Relaxed structures from a DFT study of the reaction HfCl4 → HfCl3* + Cl* (dissociative adsorption) on bare Mo(110)

They can include metastable forms and reference structures, such as a clean host or a free molecule. Learned potentials proposed many of the starting structures, and made any amorphous part.

A slab (Cl4HfMo64), relaxed in r2SCAN+rVV10 with the first 32 atoms held:
69
Lattice="10.8912 0 0 -3.6304 10.2683 0 0 0 27.5" pbc="T T F"
Mo 0.908 1.284 6
Mo 3.63 1.284 6
Mo 6.353 1.284 6
Mo 9.076 1.284 6
Mo 0 3.851 6
Mo 2.723 3.851 6
Mo 5.446 3.851 6
Mo 8.168 3.851 6
Mo -0.908 6.418 6
Mo 1.815 6.418 6
Mo 4.538 6.418 6
Mo 7.261 6.418 6
Mo -1.815 8.985 6
Mo 0.908 8.985 6
Mo 3.63 8.985 6
Mo 6.353 8.985 6
Mo 0 0 8.223
Mo 2.723 0 8.223
Mo 5.446 0 8.223
Mo 8.168 0 8.223
Mo -0.908 2.567 8.223
Mo 1.815 2.567 8.223
Mo 4.538 2.567 8.223
Mo 7.261 2.567 8.223
Mo -1.815 5.134 8.223
Mo 0.908 5.134 8.223
Mo 3.63 5.134 8.223
Mo 6.353 5.134 8.223
Mo -2.723 7.701 8.223
Mo 0 7.701 8.223
Mo 2.723 7.701 8.223
Mo 5.446 7.701 8.223
Mo 3.632 1.285 10.45
Mo 9.077 1.279 10.448
Mo 2.714 3.836 10.441
Mo 7.269 6.433 10.441
Mo 0.907 8.989 10.448
Mo 0.903 1.277 10.464
Mo 6.34 1.298 10.478
Mo 8.178 3.848 10.454
Mo -0.012 3.86 10.452
Mo 5.419 3.85 10.452
Mo -0.896 6.409 10.452
Mo 1.807 6.421 10.454
Mo 4.565 6.418 10.452
Mo -1.81 8.99 10.463
Mo 3.643 8.97 10.478
Mo 6.352 8.984 10.45
Mo 1.809 2.527 12.547
Mo -2.714 7.74 12.547
Mo 2.745 0.001 12.589
Mo 5.425 0.005 12.582
Mo 10.87 -0.001 12.589
Mo 7.287 2.53 12.562
Mo 9.985 2.553 12.582
Mo -1.768 5.095 12.642
Mo 3.564 5.079 12.566
Mo 0.86 5.173 12.642
Mo 6.421 5.188 12.565
Mo -0.002 7.716 12.582
Mo 2.696 7.738 12.562
Mo 4.558 10.264 12.583
Mo 4.542 2.59 12.735
Mo 5.441 7.678 12.733
Cl 7.557 4.977 14.903
Hf 4.994 5.137 14.855
Cl 2.431 5.302 14.904
Cl 4.79 2.708 15.314
Cl 5.193 7.566 15.312

A slab (Cl4HfMo64), relaxed in r2SCAN+rVV10 with the first 32 atoms held:
69
Lattice="10.8912 0 0 -3.6304 10.2683 0 0 0 27.5" pbc="T T F"
Mo 0.908 1.284 6
Mo 3.63 1.284 6
Mo 6.353 1.284 6
Mo 9.076 1.284 6
Mo 0 3.851 6
Mo 2.723 3.851 6
Mo 5.446 3.851 6
Mo 8.168 3.851 6
Mo -0.908 6.418 6
Mo 1.815 6.418 6
Mo 4.538 6.418 6
Mo 7.261 6.418 6
Mo -1.815 8.985 6
Mo 0.908 8.985 6
Mo 3.63 8.985 6
Mo 6.353 8.985 6
Mo 0 0 8.223
Mo 2.723 0 8.223
Mo 5.446 0 8.223
Mo 8.168 0 8.223
Mo -0.908 2.567 8.223
Mo 1.815 2.567 8.223
Mo 4.538 2.567 8.223
Mo 7.261 2.567 8.223
Mo -1.815 5.134 8.223
Mo 0.908 5.134 8.223
Mo 3.63 5.134 8.223
Mo 6.353 5.134 8.223
Mo -2.723 7.701 8.223
Mo 0 7.701 8.223
Mo 2.723 7.701 8.223
Mo 5.446 7.701 8.223
Mo 5.437 3.847 10.413
Mo 7.285 6.441 10.432
Mo 0.897 1.293 10.455
Mo 3.616 1.266 10.45
Mo 6.339 1.287 10.458
Mo 9.067 1.292 10.451
Mo 2.735 3.843 10.469
Mo -0.002 3.854 10.466
Mo 8.173 3.856 10.457
Mo -0.9 6.411 10.466
Mo 1.83 6.403 10.464
Mo 4.538 6.412 10.453
Mo -1.815 8.994 10.474
Mo 0.918 8.975 10.458
Mo 3.627 8.988 10.454
Mo 6.342 8.989 10.451
Mo -0.923 10.255 12.546
Mo 10.872 0.006 12.587
Mo -0.903 2.554 12.587
Mo 1.769 2.588 12.594
Mo -1.775 5.109 12.632
Mo 0.909 5.144 12.589
Mo 6.377 5.184 12.556
Mo 0.017 7.687 12.585
Mo 2.712 7.699 12.588
Mo 8.152 7.712 12.561
Mo 5.397 7.758 12.571
Mo 1.836 10.226 12.582
Mo 4.551 10.263 12.583
Mo 4.511 2.542 12.654
Mo 7.239 2.557 12.655
Mo 3.699 5.125 12.737
Hf 5.619 3.904 14.844
Cl 7.543 5.759 14.768
Cl 4.151 1.911 15.1
Cl 7.57 2.399 15.203
Cl 3.709 5.39 15.33

A slab (Cl4HfMo64), relaxed in r2SCAN+rVV10 with the first 32 atoms held:
69
Lattice="10.8912 0 0 -3.6304 10.2683 0 0 0 27.5" pbc="T T F"
Mo 0.908 1.284 6
Mo 3.63 1.284 6
Mo 6.353 1.284 6
Mo 9.076 1.284 6
Mo 0 3.851 6
Mo 2.723 3.851 6
Mo 5.446 3.851 6
Mo 8.168 3.851 6
Mo -0.908 6.418 6
Mo 1.815 6.418 6
Mo 4.538 6.418 6
Mo 7.261 6.418 6
Mo -1.815 8.985 6
Mo 0.908 8.985 6
Mo 3.63 8.985 6
Mo 6.353 8.985 6
Mo 0 0 8.223
Mo 2.723 0 8.223
Mo 5.446 0 8.223
Mo 8.168 0 8.223
Mo -0.908 2.567 8.223
Mo 1.815 2.567 8.223
Mo 4.538 2.567 8.223
Mo 7.261 2.567 8.223
Mo -1.815 5.134 8.223
Mo 0.908 5.134 8.223
Mo 3.63 5.134 8.223
Mo 6.353 5.134 8.223
Mo -2.723 7.701 8.223
Mo 0 7.701 8.223
Mo 2.723 7.701 8.223
Mo 5.446 7.701 8.223
Mo 3.619 1.27 10.443
Mo 9.081 1.284 10.448
Mo -0.912 6.416 10.449
Mo 4.551 6.431 10.44
Mo 0.907 1.286 10.45
Mo 6.36 1.277 10.454
Mo 0.019 3.844 10.476
Mo 2.731 3.825 10.452
Mo 5.438 3.875 10.452
Mo 8.15 3.858 10.478
Mo 1.809 6.425 10.452
Mo 7.262 6.415 10.45
Mo -1.821 8.979 10.463
Mo 0.92 8.976 10.453
Mo 3.618 8.993 10.452
Mo 6.357 8.991 10.464
Mo 5.479 7.72 12.545
Mo -0.943 10.25 12.548
Mo -0.005 0.022 12.591
Mo 8.183 0.003 12.582
Mo 4.508 2.488 12.565
Mo -0.895 2.551 12.584
Mo 7.309 2.552 12.562
Mo 0.866 5.146 12.562
Mo 3.659 5.216 12.564
Mo 9.067 5.152 12.583
Mo -2.715 7.68 12.588
Mo -0.013 7.698 12.582
Mo 2.67 7.732 12.643
Mo 1.87 10.237 12.641
Mo 1.836 2.579 12.737
Mo 6.333 5.124 12.731
Cl 5.115 1.501 14.904
Hf 4.087 3.856 14.855
Cl 3.091 6.224 14.905
Cl 1.868 2.856 15.318
Cl 6.314 4.851 15.31

A slab (Cl4HfMo64), relaxed in r2SCAN+rVV10 with the first 32 atoms held:
69
Lattice="10.8912 0 0 -3.6304 10.2683 0 0 0 27.5" pbc="T T F"
Mo 0.908 1.284 6
Mo 3.63 1.284 6
Mo 6.353 1.284 6
Mo 9.076 1.284 6
Mo 0 3.851 6
Mo 2.723 3.851 6
Mo 5.446 3.851 6
Mo 8.168 3.851 6
Mo -0.908 6.418 6
Mo 1.815 6.418 6
Mo 4.538 6.418 6
Mo 7.261 6.418 6
Mo -1.815 8.985 6
Mo 0.908 8.985 6
Mo 3.63 8.985 6
Mo 6.353 8.985 6
Mo 0 0 8.223
Mo 2.723 0 8.223
Mo 5.446 0 8.223
Mo 8.168 0 8.223
Mo -0.908 2.567 8.223
Mo 1.815 2.567 8.223
Mo 4.538 2.567 8.223
Mo 7.261 2.567 8.223
Mo -1.815 5.134 8.223
Mo 0.908 5.134 8.223
Mo 3.63 5.134 8.223
Mo 6.353 5.134 8.223
Mo -2.723 7.701 8.223
Mo 0 7.701 8.223
Mo 2.723 7.701 8.223
Mo 5.446 7.701 8.223
Mo 2.697 3.795 10.405
Mo 5.456 3.83 10.433
Mo 1.805 6.438 10.433
Mo 4.563 6.473 10.405
Mo 0.898 1.266 10.468
Mo 3.624 1.28 10.467
Mo 6.337 1.289 10.473
Mo 9.072 1.285 10.463
Mo 0.002 3.853 10.463
Mo 8.158 3.858 10.453
Mo -0.897 6.41 10.454
Mo 7.259 6.414 10.463
Mo -1.812 8.983 10.464
Mo 0.924 8.979 10.472
Mo 3.637 8.988 10.468
Mo 6.362 9.001 10.469
Mo 3.63 5.134 12.348
Mo 0 0 12.594
Mo 2.725 0.022 12.594
Mo 5.445 0 12.59
Mo 1.841 2.574 12.629
Mo 7.251 2.586 12.583
Mo 9.953 2.558 12.568
Mo -1.815 5.134 12.583
Mo 0.864 5.119 12.648
Mo 6.397 5.149 12.647
Mo -2.694 7.711 12.568
Mo 0.011 7.682 12.583
Mo 5.419 7.695 12.628
Mo 4.535 10.245 12.594
Mo 4.565 2.588 12.731
Mo 2.694 7.68 12.732
Hf 3.632 5.134 14.862
Cl 1.356 3.983 14.96
Cl 5.909 6.284 14.96
Cl 4.612 2.905 15.326
Cl 2.652 7.363 15.328

A slab (Cl4HfMo64), relaxed in r2SCAN+rVV10 with the first 32 atoms held:
69
Lattice="10.8912 0 0 -3.6304 10.2683 0 0 0 27.5" pbc="T T F"
Mo 0.908 1.284 6
Mo 3.63 1.284 6
Mo 6.353 1.284 6
Mo 9.076 1.284 6
Mo 0 3.851 6
Mo 2.723 3.851 6
Mo 5.446 3.851 6
Mo 8.168 3.851 6
Mo -0.908 6.418 6
Mo 1.815 6.418 6
Mo 4.538 6.418 6
Mo 7.261 6.418 6
Mo -1.815 8.985 6
Mo 0.908 8.985 6
Mo 3.63 8.985 6
Mo 6.353 8.985 6
Mo 0 0 8.223
Mo 2.723 0 8.223
Mo 5.446 0 8.223
Mo 8.168 0 8.223
Mo -0.908 2.567 8.223
Mo 1.815 2.567 8.223
Mo 4.538 2.567 8.223
Mo 7.261 2.567 8.223
Mo -1.815 5.134 8.223
Mo 0.908 5.134 8.223
Mo 3.63 5.134 8.223
Mo 6.353 5.134 8.223
Mo -2.723 7.701 8.223
Mo 0 7.701 8.223
Mo 2.723 7.701 8.223
Mo 5.446 7.701 8.223
Mo 3.607 1.26 10.441
Mo 5.455 3.844 10.416
Mo 0.002 3.851 10.447
Mo 7.276 6.448 10.44
Mo -1.802 8.975 10.437
Mo 3.631 8.983 10.448
Mo 0.909 1.28 10.467
Mo 6.351 1.288 10.458
Mo 9.064 1.292 10.45
Mo 2.725 3.842 10.465
Mo 8.164 3.851 10.457
Mo -0.906 6.418 10.455
Mo 1.824 6.411 10.454
Mo 4.547 6.419 10.464
Mo 0.908 8.984 10.455
Mo 6.357 8.984 10.467
Mo 8.18 0.002 12.583
Mo 10.875 0.011 12.564
Mo 4.543 2.535 12.604
Mo 1.748 2.606 12.619
Mo 9.986 2.556 12.582
Mo -1.735 5.082 12.583
Mo 0.913 5.145 12.585
Mo 6.388 5.143 12.599
Mo -2.706 7.669 12.593
Mo -0.015 7.712 12.591
Mo 2.715 7.692 12.584
Mo 5.386 7.751 12.62
Mo 1.891 10.211 12.583
Mo -0.87 10.264 12.594
Mo 7.237 2.584 12.741
Mo 3.632 5.132 12.679
Cl 3.068 1.676 14.554
Cl 6.7 6.812 14.558
Hf 5.486 3.835 14.789
Cl 3.53 5.207 15.301
Cl 7.411 2.469 15.39

A slab (Cl4HfMo64), relaxed in r2SCAN+rVV10 with the first 32 atoms held:
69
Lattice="10.8912 0 0 -3.6304 10.2683 0 0 0 27.5" pbc="T T F"
Mo 0.908 1.284 6
Mo 3.63 1.284 6
Mo 6.353 1.284 6
Mo 9.076 1.284 6
Mo 0 3.851 6
Mo 2.723 3.851 6
Mo 5.446 3.851 6
Mo 8.168 3.851 6
Mo -0.908 6.418 6
Mo 1.815 6.418 6
Mo 4.538 6.418 6
Mo 7.261 6.418 6
Mo -1.815 8.985 6
Mo 0.908 8.985 6
Mo 3.63 8.985 6
Mo 6.353 8.985 6
Mo 0 0 8.223
Mo 2.723 0 8.223
Mo 5.446 0 8.223
Mo 8.168 0 8.223
Mo -0.908 2.567 8.223
Mo 1.815 2.567 8.223
Mo 4.538 2.567 8.223
Mo 7.261 2.567 8.223
Mo -1.815 5.134 8.223
Mo 0.908 5.134 8.223
Mo 3.63 5.134 8.223
Mo 6.353 5.134 8.223
Mo -2.723 7.701 8.223
Mo 0 7.701 8.223
Mo 2.723 7.701 8.223
Mo 5.446 7.701 8.223
Mo 2.705 3.828 10.413
Mo 5.451 3.865 10.432
Mo 4.563 6.433 10.439
Mo -1.831 8.973 10.443
Mo 0.903 1.267 10.463
Mo 3.637 1.283 10.467
Mo 6.342 1.288 10.462
Mo 9.072 1.281 10.452
Mo -0.003 3.853 10.451
Mo 8.161 3.856 10.465
Mo -0.901 6.415 10.464
Mo 1.813 6.421 10.451
Mo 7.257 6.424 10.461
Mo 0.907 8.99 10.47
Mo 3.628 8.984 10.457
Mo 6.359 8.99 10.455
Mo 3.595 5.072 12.509
Mo 0.029 0.007 12.582
Mo 2.703 0.013 12.63
Mo 8.152 0.028 12.563
Mo -0.899 2.572 12.596
Mo 1.754 2.632 12.57
Mo 4.51 2.569 12.62
Mo 7.275 2.565 12.568
Mo -1.795 5.14 12.584
Mo 0.908 5.15 12.638
Mo -2.723 7.71 12.585
Mo 0.014 7.695 12.58
Mo 2.705 7.723 12.644
Mo 5.476 7.683 12.627
Mo 1.862 10.242 12.623
Mo 6.358 5.133 12.698
Cl 4.179 0.889 14.546
Hf 4.256 5.745 14.983
Cl 4.286 8.185 14.953
Cl 6.495 4.872 15.293
Cl 2.807 4.797 16.548

A slab (Cl4HfMo64), relaxed in r2SCAN+rVV10 with the first 32 atoms held:
69
Lattice="10.8912 0 0 -3.6304 10.2683 0 0 0 27.5" pbc="T T F"
Mo 0.908 1.284 6
Mo 3.63 1.284 6
Mo 6.353 1.284 6
Mo 9.076 1.284 6
Mo 0 3.851 6
Mo 2.723 3.851 6
Mo 5.446 3.851 6
Mo 8.168 3.851 6
Mo -0.908 6.418 6
Mo 1.815 6.418 6
Mo 4.538 6.418 6
Mo 7.261 6.418 6
Mo -1.815 8.985 6
Mo 0.908 8.985 6
Mo 3.63 8.985 6
Mo 6.353 8.985 6
Mo 0 0 8.223
Mo 2.723 0 8.223
Mo 5.446 0 8.223
Mo 8.168 0 8.223
Mo -0.908 2.567 8.223
Mo 1.815 2.567 8.223
Mo 4.538 2.567 8.223
Mo 7.261 2.567 8.223
Mo -1.815 5.134 8.223
Mo 0.908 5.134 8.223
Mo 3.63 5.134 8.223
Mo 6.353 5.134 8.223
Mo -2.723 7.701 8.223
Mo 0 7.701 8.223
Mo 2.723 7.701 8.223
Mo 5.446 7.701 8.223
Mo 3.615 1.274 10.44
Mo 9.094 1.281 10.427
Mo 0.001 3.852 10.45
Mo 7.266 6.429 10.437
Mo 3.615 8.968 10.418
Mo 6.355 8.982 10.449
Mo 0.891 1.293 10.461
Mo 6.338 1.293 10.463
Mo 2.729 3.843 10.461
Mo 5.45 3.85 10.468
Mo 8.172 3.851 10.467
Mo -0.91 6.424 10.454
Mo 1.809 6.405 10.458
Mo 4.55 6.42 10.468
Mo -1.826 8.996 10.463
Mo 0.907 8.985 10.456
Mo 2.738 0.008 12.572
Mo 7.326 2.481 12.63
Mo 1.864 2.574 12.575
Mo 4.526 2.588 12.625
Mo 6.337 5.132 12.621
Mo 0.924 5.152 12.565
Mo 3.571 5.184 12.593
Mo 9.064 5.165 12.574
Mo -2.718 7.688 12.57
Mo 0.001 7.713 12.584
Mo 2.737 7.728 12.586
Mo 5.447 7.685 12.595
Mo 4.522 10.245 12.559
Mo 1.809 10.266 12.59
Mo -0.903 2.608 12.673
Mo 7.235 10.264 12.701
Cl 6.007 3.456 14.53
Hf 8.96 0.928 15.008
Cl -0.965 3.154 15.186
Cl -3.478 9.97 15.262
Cl 7.363 0.406 16.63
